Relaxed surfaces of CsGa3Sb4 (C222)

Miller indices refer to the conventional cell with roughly a = 6.1 Å, b = 28.1 Å, c = 6.1 Å. A slab's termination, or an adsorbate's site, needn't be the most stable one. Unless it was free, the lattice is the bulk crystal's, which may come from another functional.

A (010) slab (2 Cs, 6 Ga and 8 Sb atoms), relaxed in r2SCAN+rVV10 with the first 6 atoms held:
16
Lattice="5.9405 0 0 0 5.9604 0 0 0 28.4222" pbc="T T F"
Ga 0 0 12.396
Ga 2.97 2.98 12.369
Sb 1.532 1.452 13.965
Sb 4.409 4.509 13.965
Ga 2.97 0 15.528
Ga 0 2.98 15.528
Cs 1.658 1.325 8.621
Cs 4.282 4.635 8.621
Sb 4.812 1.838 10.813
Sb 1.129 4.122 10.813
Sb 4.423 1.454 17.086
Sb 1.518 4.506 17.086
Ga 0 0 18.717
Ga 2.97 2.98 18.71
Sb 1.018 1.96 20.275
Sb 4.922 4 20.275
